Relaxed structures: P4/mbm Mo3B2(100) on Imma MgB7(010)

5 cells of Mo3B2(100) on 2 of MgB7(010), with [010] along [100]; the film is strained by +3.0% and −0.9% in the plane and −0.5% along its normal. The learned potential PET-MAD placed the film on the substrate, for up to three pairs of terminations. DFT then relaxed up to 6 Å on each side of the interface, with the rest of the substrate held and the rest of the film rigid, and the same atoms of each slab alone.

The interface (264 B, 32 Mg and 60 Mo atoms), relaxed in r2SCAN+rVV10:
356
Lattice="5.9545 0 0 0 16.1849 0 0 0 46.08" pbc="T T F"
Mg 4.498 1.989 6.72
Mg 4.498 10.081 6.72
Mg 5.935 5.217 7.191
Mg 5.935 13.309 7.191
B 5.944 7.854 7.634
B 5.944 15.946 7.634
B 3 4.261 7.704
B 3 12.353 7.704
B 0.029 3.065 7.947
B 0.029 11.157 7.947
B 2.958 0.984 8.091
B 2.958 9.076 8.091
B 0.026 1.389 8.392
B 2.97 2.672 8.395
B 0.026 9.481 8.392
B 2.97 10.765 8.395
B 4.498 0.346 8.489
B 1.458 0.353 8.485
B 1.521 3.699 8.49
B 4.454 3.698 8.52
B 1.458 8.445 8.485
B 4.498 8.439 8.489
B 1.521 11.791 8.49
B 4.454 11.79 8.52
B 2.051 5.392 8.682
B 3.911 5.39 8.693
B 0.949 6.776 8.706
B 5.014 6.773 8.713
B 2.051 13.485 8.682
B 3.911 13.482 8.693
B 0.949 14.869 8.706
B 5.014 14.866 8.713
B 0.932 1.325 9.977
B 5.027 1.327 9.989
B 2.05 2.719 9.989
B 3.91 2.719 10.008
B 0.932 9.418 9.977
B 5.027 9.419 9.989
B 2.05 10.811 9.989
B 3.91 10.811 10.008
B 1.515 4.409 10.152
B 4.447 4.406 10.167
B 2.979 5.47 10.204
B 0.001 6.676 10.218
B 1.471 7.732 10.153
B 4.482 7.734 10.159
B 1.515 12.501 10.152
B 4.447 12.498 10.167
B 2.979 13.562 10.204
B 0.001 14.768 10.218
B 1.471 15.824 10.153
B 4.482 15.826 10.159
B 0.002 4.97 10.838
B 2.977 7.168 10.842
B 0.002 13.062 10.838
B 2.977 15.261 10.842
B 0.001 0.204 11.054
B 2.977 3.841 11.056
B 0.001 8.296 11.054
B 2.977 11.934 11.056
Mg 2.977 1.097 11.921
Mg 0 2.95 11.921
Mg 1.489 6.069 11.921
Mg 4.466 6.069 11.921
Mg 2.977 9.189 11.921
Mg 0 11.042 11.921
Mg 1.489 14.162 11.921
Mg 4.466 14.162 11.921
B 0 0.198 12.792
B 2.977 3.848 12.792
B 0 8.29 12.792
B 2.977 11.941 12.792
B 0 4.98 13.048
B 2.977 7.159 13.048
B 0 13.072 13.048
B 2.977 15.251 13.048
B 1.506 4.408 13.71
B 4.448 4.408 13.71
B 2.977 5.473 13.664
B 0 6.666 13.664
B 1.471 7.731 13.71
B 4.484 7.731 13.71
B 1.506 12.5 13.71
B 4.448 12.5 13.71
B 2.977 13.566 13.664
B 0 14.758 13.664
B 1.471 15.823 13.71
B 4.484 15.823 13.71
B 0.927 1.322 13.858
B 5.027 1.322 13.858
B 2.05 2.724 13.858
B 3.904 2.724 13.858
B 0.927 9.414 13.858
B 5.027 9.414 13.858
B 2.05 10.817 13.858
B 3.904 10.817 13.858
B 2.05 5.368 15.191
B 3.904 5.368 15.191
B 0.927 6.771 15.191
B 5.027 6.771 15.191
B 2.05 13.461 15.191
B 3.904 13.461 15.191
B 0.927 14.863 15.191
B 5.027 14.863 15.191
B 1.471 0.362 15.339
B 4.484 0.362 15.339
B 1.506 3.685 15.339
B 4.448 3.685 15.339
B 1.471 8.454 15.339
B 4.484 8.454 15.339
B 1.506 11.777 15.339
B 4.448 11.777 15.339
B 0 1.427 15.386
B 2.977 2.619 15.386
B 0 9.519 15.386
B 2.977 10.712 15.386
B 2.977 0.934 16.001
B 0 3.113 16.001
B 2.977 9.026 16.001
B 0 11.205 16.001
B 2.977 4.244 16.258
B 0 7.894 16.258
B 2.977 12.337 16.258
B 0 15.987 16.258
Mg 1.489 2.023 17.129
Mg 4.466 2.023 17.129
Mg 0 5.143 17.129
Mg 2.977 6.996 17.129
Mg 1.489 10.116 17.129
Mg 4.466 10.116 17.129
Mg 0 13.235 17.129
Mg 2.977 15.088 17.129
B 2.977 4.244 18
B 0 7.894 18
B 2.977 12.337 18
B 0 15.987 18
B 2.977 0.934 18.256
B 0 3.113 18.256
B 2.977 9.026 18.256
B 0 11.205 18.256
B 1.471 0.362 18.918
B 4.483 0.362 18.918
B 0 1.427 18.872
B 2.977 2.619 18.872
B 1.506 3.685 18.918
B 4.448 3.685 18.918
B 1.471 8.454 18.918
B 4.483 8.454 18.918
B 0 9.519 18.872
B 2.977 10.712 18.872
B 1.506 11.777 18.918
B 4.448 11.777 18.918
B 2.05 5.368 19.066
B 3.904 5.368 19.066
B 0.927 6.771 19.066
B 5.027 6.771 19.066
B 2.05 13.461 19.066
B 3.904 13.461 19.066
B 0.927 14.863 19.066
B 5.027 14.863 19.066
B 0.927 1.322 20.399
B 5.027 1.322 20.399
B 2.05 2.724 20.399
B 3.904 2.724 20.399
B 0.927 9.414 20.399
B 5.027 9.414 20.399
B 2.05 10.817 20.399
B 3.904 10.817 20.399
B 1.506 4.408 20.547
B 4.448 4.408 20.547
B 1.471 7.731 20.547
B 4.483 7.731 20.547
B 1.506 12.5 20.547
B 4.448 12.5 20.547
B 1.471 15.823 20.547
B 4.483 15.823 20.547
B 2.977 5.473 20.594
B 0 6.666 20.594
B 2.977 13.566 20.594
B 0 14.758 20.594
B 0 4.98 21.209
B 2.977 7.159 21.209
B 0 13.072 21.209
B 2.977 15.251 21.209
B 0 0.198 21.466
B 2.977 3.848 21.466
B 0 8.29 21.466
B 2.977 11.941 21.466
Mg 2.977 1.097 22.337
Mg 0 2.95 22.337
Mg 1.489 6.069 22.337
Mg 4.466 6.069 22.337
Mg 2.977 9.189 22.337
Mg 0 11.042 22.337
Mg 1.489 14.162 22.337
Mg 4.466 14.162 22.337
B 0.016 0.225 23.217
B 2.972 3.833 23.243
B 5.938 8.303 23.208
B 2.983 11.913 23.193
B 0.005 13.074 23.441
B 5.949 4.97 23.456
B 2.964 7.16 23.466
B 2.986 15.253 23.464
B 5.938 6.675 24.044
B 2.991 13.538 24.036
B 4.444 4.416 24.125
B 2.968 5.464 24.091
B 1.447 7.74 24.112
B 4.468 7.729 24.128
B 1.499 12.473 24.092
B 4.473 12.486 24.12
B 0.009 14.769 24.082
B 1.484 15.833 24.143
B 4.5 15.83 24.131
B 1.494 4.391 24.159
B 2.036 10.796 24.245
B 0.944 1.341 24.312
B 5.04 1.346 24.276
B 3.915 2.73 24.32
B 0.906 9.414 24.283
B 5.027 9.412 24.313
B 3.927 10.8 24.267
B 2.056 2.72 24.357
B 0.888 6.748 25.528
B 2.043 13.422 25.478
B 3.927 13.465 25.549
B 2.022 5.377 25.59
B 3.921 5.396 25.611
B 5.013 6.748 25.553
B 0.921 14.859 25.579
B 5.013 14.851 25.613
B 4.51 0.368 25.736
B 1.43 8.474 25.742
B 3 10.694 25.738
B 1.48 11.745 25.733
B 1.501 0.344 25.785
B 5.922 1.451 25.821
B 1.517 3.718 25.831
B 4.466 3.722 25.757
B 4.495 8.429 25.797
B 4.457 11.763 25.78
B 3.056 2.682 25.924
B 5.935 9.479 25.878
B 2.992 9.033 26.349
B 3.105 0.898 26.438
B 5.858 3.166 26.53
B 2.998 12.296 26.544
B 5.928 11.132 26.558
B 3.035 4.323 26.701
B 5.911 7.796 26.651
B 5.929 16.066 26.693
Mg 2.275 7.045 27.329
Mg 1.511 1.952 27.372
Mg 1.985 14.089 27.513
Mg 1.931 10.439 27.592
B 5.901 3.862 28.228
B 5.877 7.247 28.324
B 5.732 10.592 28.277
B 5.807 0.703 28.384
Mo 4.152 2.464 28.396
B 5.747 13.786 28.546
Mo 4.175 15.477 28.549
Mo 4.182 5.518 28.588
Mo 4.167 8.825 28.572
Mo 4.193 12.191 28.552
Mo 1.179 5.589 29.523
Mo 1.189 8.838 29.615
Mo 1.152 12.176 29.561
Mo 1.181 15.361 29.639
Mo 1.122 2.369 29.748
B 2.839 0.81 29.834
B 2.848 3.965 29.814
B 2.881 7.213 29.78
B 2.874 10.493 29.83
B 2.872 13.764 29.839
Mo 5.142 4.017 30.448
Mo 5.103 0.735 30.508
Mo 5.164 7.252 30.469
Mo 5.151 10.494 30.465
Mo 5.109 13.746 30.606
B 1.538 4.051 31.218
B 1.555 7.214 31.17
B 1.526 10.488 31.186
B 1.513 13.724 31.218
B 1.524 0.758 31.263
Mo 3.275 2.399 31.572
Mo 3.258 5.628 31.562
Mo 3.261 8.864 31.572
Mo 3.219 12.093 31.569
Mo 3.219 15.338 31.606
Mo 0.252 2.398 32.522
Mo 0.241 5.631 32.476
Mo 0.247 8.861 32.486
Mo 0.241 12.093 32.494
Mo 0.228 15.349 32.523
B 4.496 0.773 32.844
B 4.506 4.016 32.832
B 4.496 7.253 32.832
B 4.493 10.483 32.825
B 4.484 13.713 32.856
Mo 2.186 0.775 33.517
Mo 2.186 4.012 33.517
Mo 2.186 7.249 33.517
Mo 2.186 10.486 33.517
Mo 2.186 13.723 33.517
B 5.833 0.774 34.189
B 5.833 4.011 34.189
B 5.833 7.248 34.189
B 5.833 10.485 34.189
B 5.833 13.722 34.189
Mo 4.133 2.393 34.545
Mo 4.133 5.63 34.545
Mo 4.133 8.867 34.545
Mo 4.133 12.104 34.545
Mo 4.133 15.341 34.545
Mo 1.165 2.393 35.461
Mo 1.165 5.63 35.461
Mo 1.165 8.867 35.461
Mo 1.165 12.104 35.461
Mo 1.165 15.341 35.461
B 2.847 0.774 35.813
B 2.847 4.011 35.813
B 2.847 7.248 35.813
B 2.847 10.485 35.813
B 2.847 13.722 35.813
Mo 5.158 0.774 36.492
Mo 5.158 4.011 36.492
Mo 5.158 7.248 36.492
Mo 5.158 10.485 36.492
Mo 5.158 13.722 36.492
B 1.466 0.771 37.205
B 1.466 4.008 37.205
B 1.466 7.245 37.205
B 1.466 10.482 37.205
B 1.466 13.719 37.205
Mo 3.15 2.389 37.575
Mo 3.15 5.626 37.575
Mo 3.15 8.863 37.575
Mo 3.15 12.1 37.575
Mo 3.15 15.337 37.575
Mo 0.198 2.39 38.346
Mo 0.198 5.627 38.346
Mo 0.198 8.864 38.346
Mo 0.198 12.101 38.346
Mo 0.198 15.338 38.346
B 4.429 0.768 38.715
B 4.429 4.005 38.715
B 4.429 7.242 38.715
B 4.429 10.479 38.715
B 4.429 13.716 38.715
Mo 2.316 0.779 39.388
Mo 2.316 4.016 39.388
Mo 2.316 7.253 39.388
Mo 2.316 10.49 39.388
Mo 2.316 13.727 39.388

The strained slab of P4/mbm Mo3B2(100) alone (40 B and 60 Mo atoms), relaxed in r2SCAN+rVV10:
100
Lattice="5.9545 0 0 0 16.1849 0 0 0 24" pbc="T T F"
B 5.775 0.785 6.495
B 5.775 4.022 6.495
B 5.775 7.259 6.495
B 5.775 10.496 6.495
B 5.775 13.733 6.495
Mo 4.227 2.403 6.844
Mo 4.227 5.64 6.844
Mo 4.227 8.877 6.844
Mo 4.227 12.114 6.844
Mo 4.227 15.351 6.844
Mo 1.17 2.403 7.532
Mo 1.17 5.64 7.532
Mo 1.17 8.877 7.532
Mo 1.17 12.114 7.532
Mo 1.17 15.351 7.532
B 2.841 0.785 7.875
B 2.841 4.022 7.875
B 2.841 7.259 7.875
B 2.841 10.496 7.875
B 2.841 13.733 7.875
Mo 5.145 0.785 8.658
Mo 5.145 4.022 8.658
Mo 5.145 7.259 8.658
Mo 5.145 10.496 8.658
Mo 5.145 13.733 8.658
B 1.525 0.785 9.213
B 1.525 4.022 9.213
B 1.525 7.259 9.213
B 1.525 10.496 9.213
B 1.525 13.733 9.213
Mo 3.199 2.404 9.683
Mo 3.199 5.641 9.683
Mo 3.199 8.878 9.683
Mo 3.199 12.115 9.683
Mo 3.199 15.351 9.683
Mo 0.271 2.403 10.586
Mo 0.271 5.64 10.586
Mo 0.271 8.877 10.586
Mo 0.271 12.114 10.586
Mo 0.271 15.351 10.586
B 4.488 0.785 10.93
B 4.488 4.022 10.93
B 4.488 7.259 10.93
B 4.488 10.496 10.93
B 4.488 13.733 10.93
Mo 2.181 0.785 11.608
Mo 2.181 4.022 11.608
Mo 2.181 7.26 11.608
Mo 2.181 10.496 11.608
Mo 2.181 13.733 11.608
B 5.829 0.784 12.28
B 5.829 4.021 12.28
B 5.829 7.258 12.28
B 5.829 10.495 12.28
B 5.829 13.732 12.28
Mo 4.128 2.403 12.636
Mo 4.128 5.64 12.636
Mo 4.128 8.877 12.636
Mo 4.128 12.114 12.636
Mo 4.128 15.351 12.636
Mo 1.16 2.403 13.552
Mo 1.16 5.64 13.552
Mo 1.16 8.877 13.552
Mo 1.16 12.114 13.552
Mo 1.16 15.351 13.552
B 2.842 0.784 13.904
B 2.842 4.021 13.904
B 2.842 7.258 13.904
B 2.842 10.495 13.904
B 2.842 13.732 13.904
Mo 5.154 0.785 14.583
Mo 5.154 4.022 14.583
Mo 5.154 7.259 14.583
Mo 5.154 10.496 14.583
Mo 5.154 13.733 14.583
B 1.461 0.782 15.296
B 1.461 4.019 15.296
B 1.461 7.256 15.296
B 1.461 10.492 15.296
B 1.461 13.729 15.296
Mo 3.146 2.399 15.666
Mo 3.146 5.636 15.666
Mo 3.146 8.873 15.666
Mo 3.146 12.11 15.666
Mo 3.146 15.347 15.666
Mo 0.194 2.401 16.437
Mo 0.194 5.638 16.437
Mo 0.194 8.875 16.437
Mo 0.194 12.112 16.437
Mo 0.194 15.349 16.437
B 4.425 0.779 16.806
B 4.425 4.016 16.806
B 4.425 7.253 16.806
B 4.425 10.49 16.806
B 4.425 13.727 16.806
Mo 2.311 0.789 17.479
Mo 2.311 4.026 17.479
Mo 2.311 7.263 17.479
Mo 2.311 10.5 17.479
Mo 2.311 13.737 17.479
